Relaxed structures: Fm-3m TaC(100) on P63/mmc Tm(0001)

8 cells of TaC(100) on 7 of Tm(0001), with [01-1] along [1-100]; the film is strained by −1.5% and −2.5% in the plane and +0.7% along its normal. The learned potential PET-MAD placed the film on the substrate, for up to three pairs of terminations. DFT then relaxed up to 6 Å on each side of the interface, with the rest of the substrate held and the rest of the film rigid, and the same atoms of each slab alone.

The interface (48 C, 48 Ta and 35 Tm atoms), relaxed in r2SCAN+rVV10:
131
Lattice="0 6.1451 0 -12.4175 -3.0725 0 0 0 38.4" pbc="T T F"
Tm -10.643 -2.062 6.532
Tm -8.869 1.011 6.532
Tm -5.321 1.011 6.532
Tm -1.773 1.011 6.532
Tm -7.095 4.083 6.532
Tm -3.547 4.083 6.532
Tm 0.001 4.083 6.532
Tm -8.869 -1.027 9.318
Tm -5.321 -1.027 9.318
Tm -10.643 2.046 9.318
Tm -7.095 2.046 9.318
Tm -3.547 2.046 9.318
Tm 0.001 2.046 9.318
Tm -1.773 5.118 9.318
Tm -10.644 -2.048 12.217
Tm -8.87 1.024 12.217
Tm -5.322 1.024 12.217
Tm -1.774 1.024 12.217
Tm -7.096 4.097 12.217
Tm -3.548 4.097 12.217
Tm 0 4.097 12.217
Tm -5.257 -0.961 14.948
Tm -10.64 2.066 14.94
Tm -7.126 2.091 14.948
Tm -1.737 5.162 14.947
Tm -8.83 -0.993 14.958
Tm -3.605 2.111 14.951
Tm -0.031 2.078 14.959
Tm -10.639 -2.123 17.76
Tm -5.578 0.924 17.838
Tm -2.052 0.924 17.8
Tm -6.809 3.999 17.799
Tm -3.283 3.992 17.838
Tm -12.313 0.949 17.864
Tm -8.964 0.951 17.865
C -12.18 -2.139 20.014
C -9.092 -2.139 20.012
C -5.975 0.931 20.225
C -2.862 0.932 20.152
C -5.993 4.004 20.151
C -2.88 4.003 20.225
C -12.188 0.934 20.25
C -9.085 0.934 20.251
Ta -10.633 -0.604 20.443
Ta -7.543 -0.608 20.431
Ta -4.426 -0.605 20.423
Ta -10.639 2.474 20.439
Ta -7.546 2.472 20.432
Ta -4.429 2.468 20.425
Ta -1.308 2.465 20.431
Ta -1.313 5.543 20.431
C -7.532 -0.598 22.547
C -4.426 -0.601 22.541
Ta -2.875 0.936 22.547
C -10.635 2.466 22.549
C -7.532 2.468 22.547
C -4.428 2.471 22.542
C -1.323 2.474 22.548
Ta -5.979 4.008 22.547
C -1.321 5.54 22.546
Ta -12.186 -2.136 22.569
Ta -9.086 -2.136 22.569
C -10.636 -0.596 22.553
Ta -12.183 0.934 22.57
Ta -9.088 0.933 22.57
Ta -5.984 0.933 22.555
Ta -2.87 4.006 22.555
C -12.188 -2.137 24.795
C -9.083 -2.138 24.795
Ta -10.634 -0.6 24.752
Ta -7.529 -0.599 24.755
Ta -4.427 -0.599 24.754
C -12.189 0.936 24.811
C -9.083 0.936 24.811
C -5.978 0.936 24.803
C -2.874 0.936 24.797
Ta -10.637 2.471 24.755
Ta -7.531 2.472 24.756
Ta -4.427 2.473 24.752
Ta -1.323 2.473 24.754
C -5.979 4.008 24.796
C -2.876 4.008 24.803
Ta -1.326 5.544 24.756
Ta -12.188 -2.136 27.019
Ta -9.083 -2.136 27.019
C -10.636 -0.6 27.019
C -7.531 -0.6 27.019
C -4.427 -0.6 27.019
Ta -12.188 0.936 27.019
Ta -9.083 0.936 27.019
Ta -5.979 0.936 27.019
Ta -2.875 0.936 27.019
C -10.636 2.473 27.019
C -7.531 2.473 27.019
C -4.427 2.473 27.019
C -1.322 2.473 27.019
Ta -5.979 4.009 27.019
Ta -2.875 4.009 27.019
C -1.322 5.545 27.019
Ta -10.636 -0.599 29.201
Ta -7.532 -0.598 29.201
Ta -4.427 -0.599 29.201
Ta -10.636 2.474 29.201
Ta -7.532 2.474 29.201
Ta -4.427 2.474 29.201
Ta -1.323 2.474 29.201
Ta -1.323 5.546 29.201
C -12.188 -2.134 29.281
C -9.084 -2.134 29.281
C -12.188 0.938 29.281
C -9.084 0.938 29.281
C -5.979 0.938 29.281
C -2.875 0.938 29.281
C -5.979 4.011 29.281
C -2.875 4.011 29.281
Ta -12.184 -2.131 31.351
Ta -9.079 -2.131 31.351
Ta -12.184 0.942 31.351
Ta -9.079 0.942 31.351
Ta -5.975 0.942 31.351
Ta -2.871 0.942 31.351
Ta -5.975 4.014 31.351
Ta -2.871 4.014 31.351
C -10.632 -0.595 31.592
C -7.528 -0.595 31.592
C -4.423 -0.595 31.592
C -10.632 2.478 31.592
C -7.528 2.478 31.592
C -4.423 2.478 31.592
C -1.319 2.478 31.592
C -1.319 5.55 31.592

The strained slab of Fm-3m TaC(100) alone (48 C and 48 Ta atoms), relaxed in r2SCAN+rVV10:
96
Lattice="0 6.1451 0 -12.4175 -3.0725 0 0 0 25.6" pbc="T T F"
C -12.182 -2.068 7.121
C -9.077 -2.068 7.121
C -12.182 1.004 7.121
C -9.077 1.004 7.121
C -5.973 1.004 7.121
C -2.868 1.004 7.121
C -5.973 4.077 7.121
C -2.868 4.077 7.121
Ta -10.629 -0.532 7.34
Ta -7.525 -0.532 7.34
Ta -4.42 -0.532 7.34
Ta -10.629 2.54 7.34
Ta -7.525 2.541 7.34
Ta -4.42 2.54 7.34
Ta -1.316 2.541 7.34
Ta -1.316 5.613 7.34
C -10.629 -0.532 9.419
C -7.525 -0.532 9.419
C -4.42 -0.532 9.419
C -10.629 2.541 9.419
C -7.525 2.541 9.419
C -4.421 2.541 9.419
C -1.316 2.541 9.419
C -1.316 5.613 9.419
Ta -12.181 -2.068 9.486
Ta -9.077 -2.068 9.486
Ta -12.181 1.004 9.486
Ta -9.077 1.004 9.486
Ta -5.973 1.004 9.486
Ta -2.868 1.004 9.486
Ta -5.973 4.077 9.486
Ta -2.868 4.077 9.486
Ta -10.63 -0.532 11.642
Ta -7.525 -0.531 11.642
Ta -4.421 -0.532 11.642
Ta -10.63 2.541 11.642
Ta -7.525 2.541 11.642
Ta -4.421 2.541 11.642
Ta -1.316 2.541 11.642
Ta -1.317 5.614 11.642
C -12.182 -2.068 11.708
C -9.077 -2.068 11.708
C -12.182 1.005 11.708
C -9.077 1.005 11.708
C -5.973 1.005 11.708
C -2.869 1.005 11.708
C -5.973 4.077 11.708
C -2.869 4.077 11.708
Ta -12.182 -2.068 13.921
Ta -9.077 -2.068 13.921
C -10.629 -0.532 13.921
C -7.525 -0.532 13.921
C -4.421 -0.532 13.921
Ta -12.182 1.004 13.921
Ta -9.077 1.004 13.921
Ta -5.973 1.004 13.921
Ta -2.869 1.004 13.921
C -10.629 2.541 13.921
C -7.525 2.541 13.921
C -4.421 2.541 13.921
C -1.316 2.54 13.921
Ta -5.973 4.077 13.921
Ta -2.869 4.077 13.921
C -1.316 5.613 13.921
Ta -10.63 -0.531 16.102
Ta -7.526 -0.531 16.102
Ta -4.421 -0.531 16.102
Ta -10.63 2.542 16.102
Ta -7.526 2.542 16.102
Ta -4.421 2.542 16.102
Ta -1.317 2.542 16.102
Ta -1.317 5.614 16.102
C -12.182 -2.066 16.182
C -9.078 -2.066 16.182
C -12.182 1.006 16.182
C -9.078 1.006 16.182
C -5.973 1.006 16.182
C -2.869 1.006 16.182
C -5.973 4.079 16.182
C -2.869 4.079 16.182
Ta -12.178 -2.063 18.253
Ta -9.073 -2.063 18.253
Ta -12.178 1.01 18.253
Ta -9.073 1.01 18.253
Ta -5.969 1.01 18.253
Ta -2.865 1.01 18.253
Ta -5.969 4.082 18.253
Ta -2.865 4.082 18.253
C -10.626 -0.527 18.494
C -7.522 -0.527 18.494
C -4.417 -0.527 18.494
C -10.626 2.546 18.494
C -7.522 2.546 18.494
C -4.417 2.546 18.494
C -1.313 2.546 18.494
C -1.313 5.618 18.494
